Relaxed structures from a DFT study of these cases:
- (cyclopentadienyl)tris(dimethylamido)hafnium adsorbed on a full inhibitor layer of butyl(dimethylamino)dimethylsilane (bound by SiMe2(nBu)(NMe2) → SiC8H20N* + ½ H2; 1.3 per nm²) on bare Cu(111)
- the reaction HfCp(NMe2)3 → C11H22HfN3* + H* (by C-H scission; HfCp(NMe2)3 = (cyclopentadienyl)tris(dimethylamido)hafnium) at a full inhibitor layer of butyl(dimethylamino)dimethylsilane (bound by SiMe2(nBu)(NMe2) → SiC8H20N* + ½ H2; 1.3 per nm²) on bare Cu(111)
- the reaction HfCp(NMe2)3 → Hf(C5H5)(NMe2)2* + NMe2* (HfCp(NMe2)3 = (cyclopentadienyl)tris(dimethylamido)hafnium) at a full inhibitor layer of butyl(dimethylamino)dimethylsilane (bound by SiMe2(nBu)(NMe2) → SiC8H20N* + ½ H2; 1.3 per nm²) on bare Cu(111)
- the reaction [C8H20NSi]* + HfCp(NMe2)3 → NMe2* + [C8H20NSi]Hf(C5H5)(NMe2)2* (HfCp(NMe2)3 = (cyclopentadienyl)tris(dimethylamido)hafnium) at a full inhibitor layer of butyl(dimethylamino)dimethylsilane (bound by SiMe2(nBu)(NMe2) → SiC8H20N* + ½ H2; 1.3 per nm²) on bare Cu(111)
- (cyclopentadienyl)tris(dimethylamido)hafnium adsorbed on a full inhibitor layer of butyl(dimethylamino)dimethylsilane (bound by SiMe2(nBu)(NMe2) → SiC8H20N* + ½ H2; 1.3 per nm²), less one molecule per cell, on bare Cu(111)
- the reaction HfCp(NMe2)3 → C11H22HfN3* + H* (by C-H scission; HfCp(NMe2)3 = (cyclopentadienyl)tris(dimethylamido)hafnium) at a full inhibitor layer of butyl(dimethylamino)dimethylsilane (bound by SiMe2(nBu)(NMe2) → SiC8H20N* + ½ H2; 1.3 per nm²), less one molecule per cell, on bare Cu(111)
- the reaction HfCp(NMe2)3 → Hf(C5H5)(NMe2)2* + NMe2* (HfCp(NMe2)3 = (cyclopentadienyl)tris(dimethylamido)hafnium) at a full inhibitor layer of butyl(dimethylamino)dimethylsilane (bound by SiMe2(nBu)(NMe2) → SiC8H20N* + ½ H2; 1.3 per nm²), less one molecule per cell, on bare Cu(111)
- the reaction [C8H20NSi]* + HfCp(NMe2)3 → NMe2* + [C8H20NSi]Hf(C5H5)(NMe2)2* (HfCp(NMe2)3 = (cyclopentadienyl)tris(dimethylamido)hafnium) at a full inhibitor layer of butyl(dimethylamino)dimethylsilane (bound by SiMe2(nBu)(NMe2) → SiC8H20N* + ½ H2; 1.3 per nm²), less one molecule per cell, on bare Cu(111)

They can include metastable forms and reference structures, such as a clean host or a free molecule. Learned potentials proposed many of the starting structures, and made any amorphous part.

A slab (C19Cu108H43HfN4Si), relaxed in r2SCAN+rVV10 with the first 54 atoms held:
176
Lattice="13.0813 0 0 -6.5407 11.3288 0 0 0 27.5" pbc="T T F"
Cu 2.907 0 6
Cu 7.267 0 6
Cu 11.628 0 6
Cu 0.727 1.259 6
Cu 5.087 1.259 6
Cu 9.448 1.259 6
Cu -1.454 2.518 6
Cu 2.907 2.518 6
Cu 7.267 2.518 6
Cu 0.727 3.776 6
Cu 5.087 3.776 6
Cu 9.448 3.776 6
Cu -1.454 5.035 6
Cu 2.907 5.035 6
Cu 7.267 5.035 6
Cu -3.634 6.294 6
Cu 0.727 6.294 6
Cu 5.087 6.294 6
Cu -1.454 7.553 6
Cu 2.907 7.553 6
Cu 7.267 7.553 6
Cu -3.634 8.811 6
Cu 0.727 8.811 6
Cu 5.087 8.811 6
Cu -5.814 10.07 6
Cu -1.453 10.07 6
Cu 2.907 10.07 6
Cu 1.454 0 8.055
Cu 5.814 0 8.055
Cu 10.174 0 8.055
Cu -0.727 1.259 8.055
Cu 3.634 1.259 8.055
Cu 7.994 1.259 8.055
Cu 1.454 2.518 8.055
Cu 5.814 2.518 8.055
Cu 10.174 2.518 8.055
Cu -0.727 3.776 8.055
Cu 3.634 3.776 8.055
Cu 7.994 3.776 8.055
Cu -2.907 5.035 8.055
Cu 1.454 5.035 8.055
Cu 5.814 5.035 8.055
Cu -0.727 6.294 8.055
Cu 3.634 6.294 8.055
Cu 7.994 6.294 8.055
Cu -2.907 7.553 8.055
Cu 1.454 7.553 8.055
Cu 5.814 7.553 8.055
Cu -5.087 8.811 8.055
Cu -0.727 8.811 8.055
Cu 3.634 8.811 8.055
Cu -2.907 10.07 8.055
Cu 1.454 10.07 8.055
Cu 5.814 10.07 8.055
Cu 4.356 0.015 10.095
Cu 10.892 1.245 10.078
Cu 2.176 1.253 10.086
Cu -0.006 2.516 10.097
Cu 4.36 2.513 10.082
Cu 8.696 2.508 10.099
Cu -2.175 3.782 10.12
Cu 2.161 3.771 10.109
Cu 6.535 3.758 10.091
Cu -0.017 5.034 10.101
Cu 4.361 5.015 10.086
Cu 8.708 5.022 10.098
Cu -2.179 6.256 10.126
Cu 2.157 6.275 10.109
Cu 6.535 6.275 10.099
Cu 4.355 7.532 10.089
Cu 8.72 7.532 10.091
Cu -2.192 8.795 10.075
Cu 2.154 8.8 10.114
Cu 6.545 8.793 10.092
Cu -4.369 10.06 10.089
Cu -0.004 10.057 10.126
Cu 4.361 10.052 10.076
Cu 2.153 11.314 10.106
Cu 6.539 11.311 10.084
Cu 6.543 1.227 10.156
Cu 0.007 7.561 10.152
Cu 0.712 1.238 12.109
Cu 9.443 1.257 12.095
Cu 2.901 2.511 12.11
Cu 11.604 2.473 12.104
Cu 0.704 3.76 12.147
Cu 9.44 3.767 12.109
Cu 2.938 5.016 12.113
Cu 5.088 6.263 12.129
Cu 9.424 6.262 12.143
Cu 2.913 7.525 12.11
Cu 7.263 7.525 12.131
Cu -1.513 7.559 12.093
Cu -3.683 8.79 12.126
Cu 5.098 8.779 12.116
Cu -1.558 10.077 12.059
Cu 2.978 10.055 12.068
Cu 7.253 10.051 12.137
Cu -3.676 11.322 12.124
Cu 5.095 11.312 12.117
Cu 5.052 1.281 12.182
Cu 7.234 2.515 12.195
Cu 5.09 3.749 12.172
Cu 7.247 5.006 12.153
Cu 0.723 6.287 12.169
Cu -1.433 5.014 12.306
Cu 0.702 8.797 12.288
Cu 0.724 11.316 12.259
N 0.71 10.064 13.843
C -0.121 5.008 13.94
H 0.603 4.181 14.122
H -1.397 9.906 14.144
H 0.482 5.915 14.163
H 2.807 9.93 14.19
H 8.255 2.116 14.439
H 2.648 3.086 14.359
H -1.313 7.425 14.418
H 2.337 1.371 14.635
H 10.518 2.965 14.591
H 4.774 7.293 14.622
H 10.916 0.465 14.655
C 1.866 10.073 14.74
C -0.486 10.238 14.668
H -0.251 1.991 14.786
H 8.215 4.773 14.8
Hf 5.352 3.47 14.923
H 6.277 6.414 14.873
H 6.669 10.805 14.937
H -0.65 11.285 14.944
H -2.857 8.026 15.03
C 2.679 2.297 15.126
H 2.665 6.291 15.065
C 7.732 2.639 15.23
N 4.513 5.306 15.274
C 5.267 6.545 15.267
C -1.993 7.395 15.279
H 1.955 11.02 15.289
C 7.713 4.046 15.425
C 11.109 3.092 15.51
Si -1.192 4.792 15.467
H 1.796 9.256 15.475
C 11.463 0.569 15.604
C -0.965 1.946 15.623
N -2.409 6.04 15.573
H -0.415 9.642 15.588
N 4.008 2.146 15.686
C 3.172 5.583 15.743
H 5.44 9.785 15.678
C 5.925 10.763 15.741
H 2.566 4.683 15.802
H 1.944 2.557 15.901
H -1.475 7.86 16.135
H 3.669 0.137 16.211
C 7.003 2.044 16.275
H 10.39 3.028 16.336
H 5.331 6.98 16.278
H 10.709 0.513 16.4
H 6.846 0.987 16.407
H -0.372 2.05 16.54
C 6.974 4.306 16.601
H 8.92 6.596 16.59
C 3.956 1.091 16.677
H 3.189 6.044 16.743
H 6.458 10.817 16.695
C -3.231 6.044 16.773
H 0.697 4.2 17.031
C -0.086 4.96 16.986
H 6.773 5.276 17.024
H 0.404 5.938 17.012
C 6.512 3.073 17.113
H 9.583 5.032 17.072
H 4.911 0.951 17.177
H 3.199 1.315 17.441
H -2.722 6.533 17.62
H -0.682 4.865 17.899
H 5.895 2.946 17.989

A slab (C19Cu108H43HfN4Si), relaxed in r2SCAN+rVV10 with the first 54 atoms held:
176
Lattice="13.0813 0 0 -6.5407 11.3288 0 0 0 27.5" pbc="T T F"
Cu 2.907 0 6
Cu 7.267 0 6
Cu 11.628 0 6
Cu 0.727 1.259 6
Cu 5.087 1.259 6
Cu 9.448 1.259 6
Cu -1.454 2.518 6
Cu 2.907 2.518 6
Cu 7.267 2.518 6
Cu 0.727 3.776 6
Cu 5.087 3.776 6
Cu 9.448 3.776 6
Cu -1.454 5.035 6
Cu 2.907 5.035 6
Cu 7.267 5.035 6
Cu -3.634 6.294 6
Cu 0.727 6.294 6
Cu 5.087 6.294 6
Cu -1.454 7.553 6
Cu 2.907 7.553 6
Cu 7.267 7.553 6
Cu -3.634 8.811 6
Cu 0.727 8.811 6
Cu 5.087 8.811 6
Cu -5.814 10.07 6
Cu -1.453 10.07 6
Cu 2.907 10.07 6
Cu 1.454 0 8.055
Cu 5.814 0 8.055
Cu 10.174 0 8.055
Cu -0.727 1.259 8.055
Cu 3.634 1.259 8.055
Cu 7.994 1.259 8.055
Cu 1.454 2.518 8.055
Cu 5.814 2.518 8.055
Cu 10.174 2.518 8.055
Cu -0.727 3.776 8.055
Cu 3.634 3.776 8.055
Cu 7.994 3.776 8.055
Cu -2.907 5.035 8.055
Cu 1.454 5.035 8.055
Cu 5.814 5.035 8.055
Cu -0.727 6.294 8.055
Cu 3.634 6.294 8.055
Cu 7.994 6.294 8.055
Cu -2.907 7.553 8.055
Cu 1.454 7.553 8.055
Cu 5.814 7.553 8.055
Cu -5.087 8.811 8.055
Cu -0.727 8.811 8.055
Cu 3.634 8.811 8.055
Cu -2.907 10.07 8.055
Cu 1.454 10.07 8.055
Cu 5.814 10.07 8.055
Cu -0.003 0.007 10.09
Cu 6.546 1.212 10.135
Cu 10.886 1.239 10.081
Cu 2.171 1.264 10.087
Cu -0.002 2.506 10.094
Cu 4.346 2.514 10.08
Cu 8.705 2.502 10.081
Cu 2.175 3.77 10.072
Cu 6.525 3.755 10.087
Cu 10.889 3.764 10.085
Cu -0.011 5.025 10.095
Cu 4.351 5.023 10.093
Cu 8.721 5.034 10.116
Cu -2.191 6.279 10.078
Cu 2.176 6.27 10.092
Cu 6.548 6.298 10.13
Cu 4.356 7.541 10.08
Cu 8.703 7.517 10.131
Cu -2.182 8.779 10.074
Cu 2.155 8.794 10.107
Cu 6.559 8.778 10.123
Cu -4.374 10.066 10.067
Cu 0.008 10.056 10.129
Cu 4.368 10.055 10.068
Cu -2.193 11.328 10.067
Cu 2.155 11.31 10.118
Cu -0.012 7.562 10.159
Cu -3.665 8.847 12.045
Cu -1.538 10.071 12.046
Cu 2.876 0.021 12.109
Cu 9.44 1.241 12.122
Cu 5.051 1.26 12.084
Cu 7.252 2.485 12.13
Cu 11.611 2.489 12.098
Cu 9.427 3.72 12.105
Cu 0.741 3.762 12.132
Cu 5.066 3.765 12.136
Cu -1.451 4.992 12.103
Cu 7.245 4.992 12.109
Cu 0.73 6.268 12.115
Cu 5.073 6.269 12.109
Cu 2.913 7.514 12.094
Cu 5.09 8.789 12.104
Cu 2.972 10.047 12.062
Cu 7.245 10.096 12.092
Cu 5.095 11.325 12.121
Cu 0.733 1.27 12.178
Cu 2.884 2.522 12.161
Cu 2.894 4.988 12.17
Cu 9.467 6.248 12.204
Cu -1.508 7.514 12.164
Cu 7.279 7.542 12.336
Cu 0.704 8.772 12.28
Cu 0.704 11.305 12.326
N 0.697 9.991 13.873
C -2.691 6.559 13.999
H -2.101 7.461 14.246
H -1.408 10.02 14.2
H 2.811 10 14.181
H 5.065 1.351 14.323
H -2.083 5.711 14.352
H -1.26 2.306 14.472
H -0.369 3.822 14.462
H 7.505 4.6 14.48
H -4.071 9.337 14.541
H 7.31 9.818 14.456
H 2.972 6.908 14.637
N 7.628 7.728 14.566
C 1.869 9.952 14.746
Hf 2.355 3.141 14.837
H 9.704 3.568 14.798
H 4.06 5.548 14.834
H 5.585 8.188 14.808
C -0.463 9.944 14.761
H 5.969 6.465 14.869
C -5.074 9.106 14.916
H 0.577 6.616 14.997
C -0.573 2.933 15.07
Si 8.902 6.57 15.117
C 4.528 1.793 15.151
C 6.313 7.453 15.169
H 5.438 3.811 15.261
N 2.039 5.124 15.266
C 3.176 6.023 15.262
H -0.489 9.003 15.332
H 1.89 9.026 15.342
H 7.874 2.056 15.381
N 0.639 2.207 15.393
C 8.098 4.897 15.359
H 1.863 10.802 15.438
H 12.697 0.38 15.473
H -0.443 10.773 15.483
C 4.739 3.093 15.663
C 9.101 3.795 15.691
C 0.878 5.853 15.736
H 3.166 0.163 15.776
C 3.547 1.16 15.939
H 10.14 1.167 15.932
H 0.027 5.201 15.918
H -1.107 3.241 15.981
H -5.094 9.26 16.005
C 0.271 1 16.102
C 8.455 2.51 16.196
H 7.389 5.001 16.192
H 3.414 6.378 16.28
H 6.347 7.509 16.269
H 1.142 0.408 16.369
H 9.806 4.151 16.455
C 9.481 1.52 16.731
H 1.106 6.38 16.675
C 3.898 3.26 16.787
C -3.623 7.144 16.824
H -3.057 8.077 16.778
H -0.288 1.237 17.019
C 3.15 2.069 16.951
H 7.735 2.76 16.985
H 9.007 0.648 17.184
H -2.961 6.389 17.258
H 3.818 4.145 17.399
H 10.107 1.99 17.496
H 8.625 7.285 17.518
H 2.406 1.894 17.713

A slab (C8Cu108H20NSi), relaxed in r2SCAN+rVV10 with the first 54 atoms held:
138
Lattice="13.0813 0 0 -6.5407 11.3288 0 0 0 25" pbc="T T F"
Cu 2.907 0 6
Cu 7.267 0 6
Cu 11.628 0 6
Cu 0.727 1.259 6
Cu 5.087 1.259 6
Cu 9.448 1.259 6
Cu -1.454 2.518 6
Cu 2.907 2.518 6
Cu 7.267 2.518 6
Cu 0.727 3.776 6
Cu 5.087 3.776 6
Cu 9.448 3.776 6
Cu -1.454 5.035 6
Cu 2.907 5.035 6
Cu 7.267 5.035 6
Cu -3.634 6.294 6
Cu 0.727 6.294 6
Cu 5.087 6.294 6
Cu -1.454 7.553 6
Cu 2.907 7.553 6
Cu 7.267 7.553 6
Cu -3.634 8.811 6
Cu 0.727 8.811 6
Cu 5.087 8.811 6
Cu -5.814 10.07 6
Cu -1.453 10.07 6
Cu 2.907 10.07 6
Cu 1.454 0 8.056
Cu 5.814 0 8.056
Cu 10.174 0 8.056
Cu -0.727 1.259 8.056
Cu 3.634 1.259 8.056
Cu 7.994 1.259 8.056
Cu 1.454 2.518 8.056
Cu 5.814 2.518 8.056
Cu 10.174 2.518 8.056
Cu -0.727 3.776 8.056
Cu 3.634 3.776 8.056
Cu 7.994 3.776 8.056
Cu -2.907 5.035 8.056
Cu 1.454 5.035 8.056
Cu 5.814 5.035 8.056
Cu -0.727 6.294 8.056
Cu 3.634 6.294 8.056
Cu 7.994 6.294 8.056
Cu -2.907 7.553 8.056
Cu 1.454 7.553 8.056
Cu 5.814 7.553 8.056
Cu -5.087 8.811 8.056
Cu -0.727 8.811 8.056
Cu 3.634 8.811 8.056
Cu -2.907 10.07 8.056
Cu 1.454 10.07 8.056
Cu 5.814 10.07 8.056
Cu 6.53 1.239 10.095
Cu 10.892 1.246 10.092
Cu 2.172 1.252 10.094
Cu -0.004 2.506 10.092
Cu 4.353 2.502 10.098
Cu 8.709 2.502 10.09
Cu 2.176 3.766 10.096
Cu 6.533 3.763 10.088
Cu 10.897 3.769 10.095
Cu -0.011 5.025 10.103
Cu 4.358 5.021 10.093
Cu 8.726 5.04 10.12
Cu -2.191 6.284 10.097
Cu 2.176 6.28 10.093
Cu 6.549 6.303 10.141
Cu -0.026 7.532 10.125
Cu 4.353 7.539 10.094
Cu 8.702 7.526 10.146
Cu -2.181 8.786 10.097
Cu 2.17 8.794 10.095
Cu 6.549 8.775 10.138
Cu -4.37 10.061 10.08
Cu -0.005 10.054 10.093
Cu 4.355 10.055 10.091
Cu -2.186 11.315 10.091
Cu 2.172 11.31 10.096
Cu 6.529 11.321 10.087
Cu 2.903 0.007 12.123
Cu 5.077 1.243 12.139
Cu 9.44 1.223 12.126
Cu 0.718 1.251 12.134
Cu 2.897 2.505 12.139
Cu 7.251 2.482 12.125
Cu 11.627 2.488 12.128
Cu 9.443 3.718 12.106
Cu 0.722 3.756 12.138
Cu 5.074 3.755 12.133
Cu -1.445 4.996 12.136
Cu 2.899 5.014 12.138
Cu 7.252 4.993 12.108
Cu 0.734 6.27 12.132
Cu 5.061 6.27 12.121
Cu 2.894 7.533 12.135
Cu 0.709 8.787 12.136
Cu 5.06 8.797 12.12
Cu -3.638 8.857 12.075
Cu 2.889 10.043 12.137
Cu -1.453 10.068 12.131
Cu 7.249 10.087 12.102
Cu 0.717 11.304 12.133
Cu 5.074 11.308 12.13
Cu -3.604 6.259 12.206
Cu -1.48 7.531 12.202
Cu 7.273 7.539 12.356
C -2.754 6.574 14.02
H -2.226 7.508 14.285
H 7.4 4.548 14.38
H -2.106 5.761 14.381
H 9.714 3.618 14.463
N 7.516 7.633 14.54
H 7.149 9.721 14.497
H -4.219 9.281 14.589
H 10.109 1.133 14.776
H 7.782 2.08 14.755
H 5.858 6.332 14.8
H 5.465 8.054 14.8
C 7.861 9.013 14.94
Si 8.808 6.487 15.099
C 6.199 7.313 15.131
C 8.057 4.777 15.237
C 9.091 3.66 15.376
C 8.467 2.288 15.591
C 9.504 1.18 15.69
H 9.037 0.202 15.822
H -5.257 9.131 16.03
H 7.397 4.775 16.115
H 9.789 3.878 16.195
H 6.236 7.334 16.229
H 10.186 1.349 16.527
H 7.845 2.311 16.494
C -3.79 6.997 16.842
H -3.236 7.936 16.867
H -3.139 6.226 17.262
H 8.428 7.09 17.507
